Relaxed point defects in Cd4ZnSe5 (R3m)

Each is one defect in a periodic cell, named by the atoms that it adds and removes. Nearby atoms may have rearranged, and its site needn't be the most stable one. Unless it was free, the lattice is the bulk crystal's, which may come from another functional.

Se in place of one Zn atom (Cd64Se81Zn15, charge +2), relaxed in r2SCAN+rVV10:
160
Lattice="-16.9584 0 0 -8.4792 -14.6864 0 -8.4792 4.8955 17.4467" pbc="T T T"
Cd -8.48 -14.683 0.003
Cd -19.079 -11.011 0.006
Cd -14.84 -11.013 0.004
Cd -21.199 -7.34 0.008
Cd -16.96 -7.343 0.009
Cd -12.72 -7.34 0.008
Cd -8.48 0.003 0.009
Se -23.327 -11.01 2.627
Se -10.594 -11.012 2.629
Se -21.211 -7.33 2.648
Se -12.708 -7.33 2.646
Se -8.48 -7.334 2.622
Se -19.078 -3.66 2.628
Se -14.838 -3.659 2.628
Se -10.596 -3.668 2.624
Se -6.361 -3.668 2.624
Se -16.959 0.007 2.632
Se -12.727 0.001 2.628
Se -4.234 0.001 2.628
Se -19.09 -11.013 2.653
Se -14.829 -11.015 2.652
Se -16.959 -7.333 2.655
Se -8.481 -0.007 2.651
Cd -16.96 -12.237 3.531
Cd -19.089 -8.558 3.542
Cd -14.83 -8.56 3.541
Cd -25.44 -12.239 3.589
Cd -21.223 -12.245 3.572
Cd -12.7 -12.247 3.575
Cd -23.335 -8.569 3.574
Cd -10.586 -8.569 3.57
Cd -21.198 -4.873 3.573
Cd -16.958 -4.871 3.571
Cd -12.72 -4.874 3.571
Cd -8.48 -4.891 3.576
Cd -19.073 -1.218 3.586
Cd -14.846 -1.216 3.588
Cd -10.618 -1.228 3.572
Cd -6.346 -1.227 3.57
Se -16.96 -12.41 6.236
Se -21.229 -12.252 6.224
Se -25.433 -12.238 6.232
Se -12.681 -12.248 6.225
Se -23.343 -8.553 6.221
Se -19.246 -8.478 6.234
Se -14.66 -8.468 6.23
Se -10.569 -8.546 6.216
Se -21.212 -4.865 6.219
Se -16.958 -4.859 6.222
Se -12.701 -4.865 6.217
Se -8.477 -4.884 6.219
Se -19.067 -1.217 6.23
Se -14.841 -1.216 6.231
Se -10.608 -1.24 6.218
Se -6.354 -1.24 6.217
Zn -21.337 -9.853 6.938
Zn -25.442 -9.804 6.913
Se -16.957 -9.806 6.88
Zn -12.574 -9.845 6.932
Zn -23.325 -6.101 6.917
Zn -10.588 -6.095 6.913
Zn -19.089 -5.967 6.936
Zn -14.826 -5.961 6.931
Zn -8.485 -2.453 6.919
Zn -21.179 -2.422 6.913
Zn -16.953 -2.411 6.92
Zn -12.737 -2.431 6.92
Zn -10.733 1.14 6.941
Zn -6.216 1.14 6.942
Zn -19.038 1.206 6.918
Zn -14.868 1.206 6.924
Se -25.436 -9.78 9.345
Se -16.956 -9.802 9.254
Se -23.33 -6.104 9.345
Se -14.802 -6.098 9.349
Se -10.588 -6.105 9.342
Se -8.482 -2.453 9.347
Se -21.199 -2.446 9.344
Se -12.719 -2.444 9.35
Se -21.234 -9.76 9.355
Se -12.679 -9.763 9.35
Se -19.112 -6.101 9.352
Se -16.958 -2.44 9.352
Se -19.076 1.228 9.35
Se -14.843 1.229 9.355
Se -10.601 1.189 9.356
Se -6.361 1.185 9.355
Cd -19.232 -11.095 10.302
Cd -14.68 -11.099 10.3
Cd -27.525 -11.025 10.315
Cd -23.348 -11.023 10.317
Cd -25.44 -7.34 10.3
Cd -21.237 -7.314 10.325
Cd -12.682 -7.318 10.322
Cd -16.956 -7.182 10.289
Cd -23.318 -3.661 10.302
Cd -10.605 -3.665 10.303
Cd -19.079 -3.639 10.314
Cd -14.841 -3.64 10.317
Cd -21.168 -0.017 10.317
Cd -16.962 0.004 10.313
Cd -12.752 -0.014 10.32
Cd -8.485 -0.035 10.326
Se -27.558 -11.01 12.932
Se -23.316 -11.01 12.934
Se -19.052 -10.995 12.895
Se -14.863 -10.997 12.893
Se -16.958 -7.375 12.885
Se -25.438 -7.336 12.923
Se -21.211 -7.332 12.937
Se -12.707 -7.333 12.935
Se -23.322 -3.668 12.924
Se -19.078 -3.671 12.932
Se -14.84 -3.672 12.933
Se -10.598 -3.669 12.925
Se -21.2 0.004 12.933
Se -16.959 0.003 12.934
Se -12.718 0.005 12.935
Se -8.481 -0.01 12.938
Cd -27.546 -8.566 13.887
Cd -23.332 -8.566 13.886
Cd -19.098 -8.552 13.88
Cd -14.82 -8.554 13.879
Cd -25.44 -4.892 13.882
Cd -21.204 -4.88 13.887
Cd -16.961 -4.913 13.857
Cd -12.716 -4.882 13.887
Cd -23.312 -1.23 13.888
Cd -19.077 -1.221 13.886
Cd -14.843 -1.222 13.886
Cd -10.609 -1.231 13.888
Cd -16.96 2.447 13.886
Cd -8.48 2.43 13.88
Cd -21.209 2.456 13.862
Cd -12.708 2.458 13.863
Se -31.798 -8.565 16.497
Se -27.555 -8.562 16.514
Se -23.32 -8.563 16.514
Se -19.076 -8.564 16.497
Se -29.675 -4.891 16.514
Se -25.438 -4.892 16.515
Se -21.2 -4.891 16.514
Se -16.959 -4.902 16.484
Se -27.556 -1.223 16.515
Se -23.32 -1.223 16.515
Se -19.081 -1.222 16.51
Se -14.837 -1.222 16.51
Se -25.437 2.454 16.498
Se -21.203 2.454 16.488
Se -16.958 2.455 16.511
Se -12.712 2.455 16.489
Cd -29.678 -9.791 17.442
Cd -21.198 -9.791 17.442
Cd -19.077 -6.115 17.443
Cd -14.842 -6.116 17.442
Cd -16.96 -2.454 17.435
Cd -23.316 1.227 17.443
Cd -19.084 1.229 17.438
Cd -14.834 1.229 17.437
Cd -10.601 1.228 17.443

Se in place of one Cd atom (Cd63Se81Zn16, charge +2), relaxed in r2SCAN+rVV10:
160
Lattice="-16.9584 0 0 -8.4792 -14.6864 0 -8.4792 4.8955 17.4467" pbc="T T T"
Cd -21.194 -14.669 0.003
Cd -12.724 -14.67 0.003
Cd -23.3 -11.014 0.001
Cd -19.069 -11.009 0.003
Cd -14.847 -11.011 0.003
Cd -10.615 -11.019 0.003
Cd -16.955 -7.35 0.003
Cd -14.845 -3.682 0.001
Cd -16.957 0.003 0.007
Se -23.329 -10.988 2.639
Se -19.088 -11.006 2.634
Se -14.834 -11.019 2.634
Se -10.58 -11 2.64
Se -12.726 -7.353 2.617
Se -21.185 -7.324 2.618
Se -16.955 -7.327 2.634
Se -14.809 -3.66 2.638
Se -6.395 -3.687 2.646
Se -19.084 -3.647 2.633
Se -16.954 0.011 2.641
Se -12.715 -0.018 2.641
Se -8.492 0.015 2.616
Se -4.248 -0.021 2.639
Se -8.48 -7.284 2.656
Se -10.556 -3.708 2.656
Se -8.471 -4.899 3.544
Cd -25.431 -12.241 3.616
Cd -21.198 -12.236 3.597
Cd -16.966 -12.209 3.607
Cd -12.72 -12.239 3.597
Cd -23.224 -8.579 3.644
Cd -19.059 -8.566 3.605
Cd -14.864 -8.581 3.607
Cd -12.783 -4.962 3.648
Cd -21.124 -4.925 3.643
Cd -16.952 -4.886 3.596
Cd -19.067 -1.202 3.614
Cd -14.85 -1.216 3.615
Cd -10.586 -1.153 3.645
Cd -6.391 -1.132 3.642
Cd -10.684 -8.597 3.655
Se -25.436 -12.236 6.246
Se -21.2 -12.241 6.232
Se -16.96 -12.23 6.24
Se -12.717 -12.237 6.233
Se -19.07 -8.566 6.239
Se -14.844 -8.568 6.241
Se -16.956 -4.887 6.232
Se -8.478 -4.901 6.218
Se -19.075 -1.214 6.245
Se -14.841 -1.219 6.246
Se -23.304 -8.583 6.259
Se -10.603 -8.58 6.266
Se -21.176 -4.886 6.258
Se -12.739 -4.89 6.26
Se -10.61 -1.211 6.259
Se -6.352 -1.208 6.257
Zn -25.432 -9.813 6.943
Zn -21.16 -9.813 6.935
Zn -16.96 -9.789 6.946
Zn -12.749 -9.807 6.936
Zn -23.221 -6.172 6.929
Zn -10.692 -6.164 6.929
Zn -19.044 -6.133 6.935
Zn -14.87 -6.136 6.935
Zn -21.177 -2.429 6.935
Zn -16.96 -2.443 6.921
Zn -12.741 -2.435 6.939
Zn -8.481 -2.351 6.922
Zn -19.079 1.231 6.922
Zn -14.839 1.226 6.922
Zn -10.599 1.257 6.933
Zn -6.361 1.259 6.933
Se -23.331 -6.106 9.338
Se -10.58 -6.105 9.339
Se -8.478 -2.47 9.333
Se -25.435 -9.796 9.364
Se -21.192 -9.79 9.36
Se -16.958 -9.788 9.374
Se -12.721 -9.787 9.362
Se -19.076 -6.119 9.361
Se -14.84 -6.121 9.361
Se -21.19 -2.437 9.358
Se -16.959 -2.444 9.35
Se -12.727 -2.441 9.361
Se -19.078 1.23 9.351
Se -14.837 1.227 9.351
Se -10.595 1.228 9.36
Se -6.361 1.23 9.359
Cd -27.564 -11.017 10.296
Cd -23.309 -11.02 10.296
Cd -19.076 -11.013 10.315
Cd -14.841 -11.011 10.316
Cd -25.436 -7.355 10.3
Cd -21.2 -7.342 10.291
Cd -16.96 -7.344 10.315
Cd -12.715 -7.338 10.292
Cd -23.302 -3.661 10.3
Cd -19.071 -3.671 10.294
Cd -14.85 -3.674 10.293
Cd -10.614 -3.66 10.302
Cd -21.196 0.014 10.295
Cd -16.959 0.003 10.279
Cd -12.721 0.012 10.293
Cd -8.478 -0.006 10.288
Se -27.562 -11.01 12.926
Se -23.309 -11.011 12.926
Se -19.078 -11.014 12.944
Se -14.833 -11.013 12.944
Se -25.436 -7.338 12.92
Se -21.198 -7.342 12.915
Se -16.958 -7.34 12.945
Se -12.716 -7.339 12.917
Se -23.318 -3.671 12.919
Se -19.076 -3.678 12.925
Se -14.841 -3.68 12.924
Se -10.595 -3.67 12.921
Se -21.202 0.009 12.926
Se -16.958 0.002 12.915
Se -12.711 0.009 12.924
Se -8.476 0 12.913
Cd -19.083 -1.225 13.83
Cd -14.834 -1.226 13.824
Cd -16.958 2.453 13.832
Cd -27.557 -8.561 13.86
Cd -23.318 -8.562 13.86
Cd -19.084 -8.564 13.877
Cd -14.833 -8.562 13.876
Cd -25.437 -4.894 13.87
Cd -21.202 -4.898 13.86
Cd -16.96 -4.893 13.88
Cd -12.715 -4.895 13.861
Cd -23.32 -1.225 13.86
Cd -10.594 -1.223 13.859
Cd -21.193 2.449 13.883
Cd -12.721 2.449 13.879
Cd -8.477 2.443 13.872
Se -31.795 -8.562 16.512
Se -27.564 -8.554 16.493
Se -23.311 -8.557 16.493
Se -19.077 -8.567 16.513
Se -29.668 -4.901 16.494
Se -25.435 -4.892 16.498
Se -21.202 -4.908 16.493
Se -16.958 -4.894 16.534
Se -27.539 -1.218 16.491
Se -23.325 -1.22 16.493
Se -19.105 -1.238 16.489
Se -14.805 -1.241 16.484
Se -25.429 2.453 16.508
Se -21.192 2.451 16.535
Se -16.955 2.479 16.489
Se -12.714 2.451 16.531
Cd -16.956 -2.421 17.343
Cd -14.853 1.21 17.345
Cd -25.439 -9.75 17.423
Cd -29.633 -2.465 17.427
Cd -21.233 -2.472 17.425
Cd -27.541 1.218 17.441
Cd -19.055 1.213 17.356

One Zn vacancy (Cd64Se80Zn15, charge -2), relaxed in r2SCAN+rVV10:
159
Lattice="-16.9584 0 0 -8.4792 -14.6864 0 -8.4792 4.8955 17.4467" pbc="T T T"
Cd -23.32 -11.019 0.011
Cd -10.602 -11.019 0.013
Cd -12.717 -7.339 0
Cd -4.244 -7.342 0.001
Cd -19.074 -3.671 0.014
Cd -14.843 -3.668 0.012
Cd -12.723 0.004 0.013
Cd -8.479 -0.002 0.001
Cd -4.237 0.002 0.012
Cd -19.075 -11.011 0.06
Cd -14.845 -11.01 0.063
Cd -16.959 -7.348 0.062
Se -23.314 -11.017 2.641
Se -10.615 -11.02 2.641
Se -21.199 -7.345 2.616
Se -12.72 -7.337 2.616
Se -8.485 -7.344 2.613
Se -19.065 -3.679 2.642
Se -14.843 -3.673 2.641
Se -10.596 -3.662 2.614
Se -6.353 -3.673 2.614
Se -16.958 0.001 2.633
Se -12.718 0.018 2.642
Se -8.476 0.007 2.616
Se -4.241 0.009 2.641
Se -19.058 -10.998 2.671
Se -14.863 -10.997 2.674
Se -16.959 -7.368 2.674
Cd -25.443 -12.232 3.601
Cd -21.174 -12.215 3.64
Cd -12.754 -12.226 3.638
Cd -23.317 -8.557 3.591
Cd -10.611 -8.561 3.592
Cd -21.198 -4.907 3.595
Cd -16.952 -4.928 3.639
Cd -12.71 -4.899 3.592
Cd -8.478 -4.895 3.574
Cd -19.084 -1.229 3.6
Cd -14.832 -1.223 3.602
Cd -10.589 -1.214 3.593
Cd -6.371 -1.225 3.592
Cd -16.963 -12.255 3.713
Cd -19.099 -8.555 3.713
Cd -14.819 -8.553 3.713
Se -25.445 -12.242 6.241
Se -23.368 -8.553 6.227
Se -10.561 -8.556 6.226
Se -21.218 -4.874 6.229
Se -12.676 -4.86 6.228
Se -8.473 -4.896 6.214
Se -10.606 -1.261 6.227
Se -6.351 -1.272 6.227
Se -19.075 -1.228 6.24
Se -14.84 -1.217 6.242
Se -16.957 -12.309 6.284
Se -21.181 -12.223 6.264
Se -12.739 -12.234 6.263
Se -19.144 -8.538 6.283
Se -14.77 -8.527 6.284
Se -16.947 -4.919 6.263
Zn -25.449 -9.792 6.911
Zn -21.198 -9.691 6.886
Zn -12.735 -9.712 6.887
Zn -19.128 -6.186 6.89
Zn -14.744 -6.175 6.89
Zn -23.317 -6.113 6.904
Zn -10.582 -6.119 6.901
Zn -21.197 -2.461 6.902
Zn -16.955 -2.489 6.895
Zn -8.483 -2.46 6.905
Zn -12.711 -2.439 6.91
Zn -19.115 1.234 6.898
Zn -14.809 1.248 6.895
Zn -10.512 1.196 6.888
Zn -6.451 1.177 6.885
Se -16.959 -9.792 9.002
Se -21.187 -9.801 9.346
Se -12.737 -9.811 9.348
Se -23.311 -6.119 9.349
Se -19.048 -6.126 9.35
Se -14.852 -6.125 9.349
Se -10.601 -6.124 9.346
Se -21.189 -2.447 9.348
Se -16.955 -2.449 9.34
Se -8.482 -2.442 9.35
Se -19.083 1.222 9.342
Se -14.841 1.228 9.34
Se -10.609 1.249 9.348
Se -6.359 1.24 9.346
Se -25.442 -9.799 9.355
Se -12.724 -2.439 9.354
Cd -18.929 -10.921 10.188
Cd -14.997 -10.932 10.19
Cd -16.951 -7.525 10.191
Cd -27.585 -11.01 10.276
Cd -23.297 -11.004 10.275
Cd -21.167 -7.354 10.259
Cd -12.742 -7.364 10.259
Cd -25.435 -7.346 10.281
Cd -23.316 -3.667 10.28
Cd -19.072 -3.697 10.274
Cd -14.84 -3.697 10.274
Cd -10.604 -3.673 10.281
Cd -21.223 0.011 10.272
Cd -16.961 -0.001 10.259
Cd -12.704 0.02 10.276
Cd -8.486 0.031 10.259
Se -27.561 -11.011 12.919
Se -23.315 -11.009 12.918
Se -19.073 -11.009 12.859
Se -14.846 -11.013 12.859
Se -16.957 -7.351 12.86
Se -25.437 -7.341 12.921
Se -21.194 -7.343 12.908
Se -12.722 -7.347 12.908
Se -23.32 -3.671 12.92
Se -19.081 -3.676 12.917
Se -14.837 -3.676 12.918
Se -10.598 -3.673 12.922
Se -21.205 0.001 12.915
Se -16.959 0.001 12.899
Se -12.715 0.002 12.918
Se -8.482 0.005 12.908
Cd -19.06 -8.578 13.836
Cd -14.858 -8.581 13.836
Cd -16.961 -4.925 13.842
Cd -19.081 -1.224 13.844
Cd -14.841 -1.225 13.846
Cd -16.959 2.448 13.847
Cd -21.225 2.46 13.843
Cd -12.695 2.463 13.843
Cd -8.482 2.469 13.836
Cd -27.566 -8.564 13.874
Cd -23.31 -8.562 13.874
Cd -25.438 -4.896 13.888
Cd -21.199 -4.904 13.874
Cd -12.721 -4.906 13.873
Cd -23.329 -1.218 13.873
Cd -10.594 -1.22 13.874
Se -31.798 -8.567 16.48
Se -27.56 -8.556 16.505
Se -23.313 -8.555 16.505
Se -19.077 -8.567 16.48
Se -29.672 -4.903 16.504
Se -25.438 -4.893 16.514
Se -21.205 -4.9 16.505
Se -16.96 -4.905 16.483
Se -27.548 -1.225 16.505
Se -23.328 -1.223 16.504
Se -19.077 -1.219 16.476
Se -14.841 -1.223 16.477
Se -25.437 2.45 16.48
Se -16.955 2.448 16.478
Se -21.206 2.456 16.484
Se -12.708 2.453 16.485
Cd -16.961 -2.452 17.43
Cd -19.081 1.228 17.431
Cd -14.834 1.225 17.432
Cd -8.48 4.895 17.444

One Cd vacancy (Cd63Se80Zn16, charge -2), relaxed in r2SCAN+rVV10:
159
Lattice="-16.9584 0 0 -8.4792 -14.6864 0 -8.4792 4.8955 17.4467" pbc="T T T"
Cd -16.957 -0.001 0.005
Se -23.32 -11.019 2.625
Se -19.085 -11.02 2.622
Se -14.828 -11.02 2.622
Se -10.593 -11.019 2.624
Se -21.199 -7.342 2.608
Se -16.958 -7.334 2.623
Se -12.715 -7.342 2.609
Se -8.477 -7.344 2.61
Se -19.076 -3.668 2.624
Se -14.839 -3.667 2.625
Se -10.598 -3.672 2.611
Se -6.358 -3.672 2.609
Se -16.957 -0.001 2.632
Se -12.722 -0.002 2.624
Se -8.477 -0.003 2.607
Se -4.233 -0.002 2.625
Cd -25.437 -12.245 3.629
Cd -21.207 -12.246 3.612
Cd -16.957 -12.242 3.578
Cd -12.708 -12.246 3.612
Cd -23.317 -8.57 3.584
Cd -19.08 -8.568 3.581
Cd -14.837 -8.568 3.579
Cd -10.597 -8.569 3.584
Cd -21.197 -4.896 3.584
Cd -16.958 -4.886 3.613
Cd -12.719 -4.896 3.586
Cd -8.479 -4.897 3.576
Cd -19.075 -1.224 3.628
Cd -14.841 -1.224 3.629
Cd -10.599 -1.225 3.585
Cd -6.358 -1.225 3.584
Se -25.438 -12.239 6.246
Se -21.2 -12.243 6.248
Se -16.956 -12.24 6.22
Se -12.711 -12.244 6.247
Se -23.317 -8.571 6.221
Se -19.078 -8.569 6.223
Se -14.837 -8.566 6.221
Se -10.601 -8.57 6.221
Se -21.196 -4.897 6.222
Se -16.958 -4.893 6.249
Se -12.719 -4.898 6.223
Se -8.478 -4.897 6.218
Se -19.082 -1.229 6.245
Se -14.835 -1.228 6.247
Se -10.596 -1.222 6.222
Se -6.359 -1.222 6.221
Zn -25.439 -9.817 6.923
Zn -21.198 -9.802 6.92
Zn -16.955 -9.794 6.903
Zn -12.721 -9.803 6.916
Zn -23.31 -6.127 6.9
Zn -19.072 -6.119 6.92
Zn -14.845 -6.118 6.922
Zn -10.604 -6.126 6.903
Zn -21.18 -2.438 6.925
Zn -12.735 -2.439 6.926
Zn -8.477 -2.444 6.903
Zn -10.603 1.227 6.92
Zn -6.35 1.227 6.916
Zn -16.962 -2.454 7.068
Zn -19.076 1.218 7.067
Zn -14.835 1.22 7.064
Se -16.955 -9.79 9.341
Se -23.321 -6.12 9.338
Se -10.594 -6.118 9.34
Se -8.477 -2.452 9.34
Se -25.439 -9.82 9.351
Se -21.228 -9.808 9.354
Se -12.683 -9.812 9.351
Se -19.077 -6.082 9.354
Se -14.834 -6.081 9.356
Se -21.175 -2.439 9.352
Se -12.739 -2.432 9.352
Se -16.959 -2.114 9.425
Se -18.792 1.048 9.425
Se -15.114 1.062 9.423
Se -10.624 1.208 9.354
Se -6.325 1.204 9.351
Cd -27.544 -11.205 10.205
Cd -23.332 -11.194 10.211
Cd -18.926 -3.568 10.21
Cd -14.987 -3.567 10.208
Cd -21.036 0.073 10.212
Cd -12.876 0.081 10.209
Cd -19.09 -11.02 10.267
Cd -14.822 -11.024 10.265
Cd -25.438 -7.382 10.265
Cd -12.725 -7.352 10.268
Cd -21.189 -7.347 10.269
Cd -16.956 -7.327 10.266
Cd -23.287 -3.658 10.266
Cd -10.629 -3.655 10.265
Cd -8.476 0.007 10.269
Se -16.957 -0.002 12.572
Se -27.533 -11.036 12.875
Se -23.342 -11.035 12.879
Se -19.084 -11.018 12.907
Se -14.829 -11.021 12.906
Se -25.438 -7.345 12.905
Se -21.201 -7.342 12.908
Se -16.956 -7.333 12.907
Se -12.714 -7.341 12.907
Se -23.316 -3.673 12.906
Se -10.597 -3.672 12.905
Se -19.071 -3.643 12.878
Se -14.839 -3.638 12.876
Se -21.167 -0.015 12.88
Se -12.743 -0.01 12.878
Se -8.477 -0.004 12.908
Cd -27.557 -8.61 13.825
Cd -23.32 -8.608 13.827
Cd -19.077 -8.566 13.849
Cd -14.838 -8.569 13.848
Cd -25.437 -4.898 13.844
Cd -21.163 -4.875 13.827
Cd -16.954 -4.854 13.822
Cd -12.751 -4.875 13.827
Cd -23.282 -1.208 13.829
Cd -10.633 -1.208 13.827
Cd -18.927 -1.142 13.774
Cd -14.984 -1.136 13.77
Cd -16.961 2.273 13.771
Cd -21.162 2.424 13.822
Cd -12.754 2.428 13.824
Cd -8.479 2.447 13.848
Se -19.07 -1.222 16.441
Se -14.842 -1.22 16.437
Se -16.958 2.44 16.438
Se -31.795 -8.568 16.488
Se -27.556 -8.57 16.473
Se -23.315 -8.57 16.475
Se -19.076 -8.567 16.488
Se -29.677 -4.895 16.475
Se -25.435 -4.896 16.488
Se -21.193 -4.896 16.475
Se -16.955 -4.89 16.473
Se -27.557 -1.222 16.475
Se -23.315 -1.223 16.476
Se -25.435 2.447 16.488
Se -21.191 2.444 16.473
Se -12.721 2.445 16.474
Cd -27.562 -6.124 17.43
Cd -23.31 -6.124 17.43
Cd -19.072 -6.113 17.438
Cd -14.841 -6.114 17.439
Cd -25.437 -2.443 17.431
Cd -21.18 -2.44 17.414
Cd -16.956 -2.431 17.415
Cd -12.736 -2.438 17.413
Cd -23.309 1.222 17.438
Cd -19.062 1.214 17.415
Cd -14.854 1.214 17.414
Cd -10.606 1.223 17.439
Cd -21.192 4.887 17.438
Cd -16.958 4.874 17.412
Cd -12.722 4.888 17.439
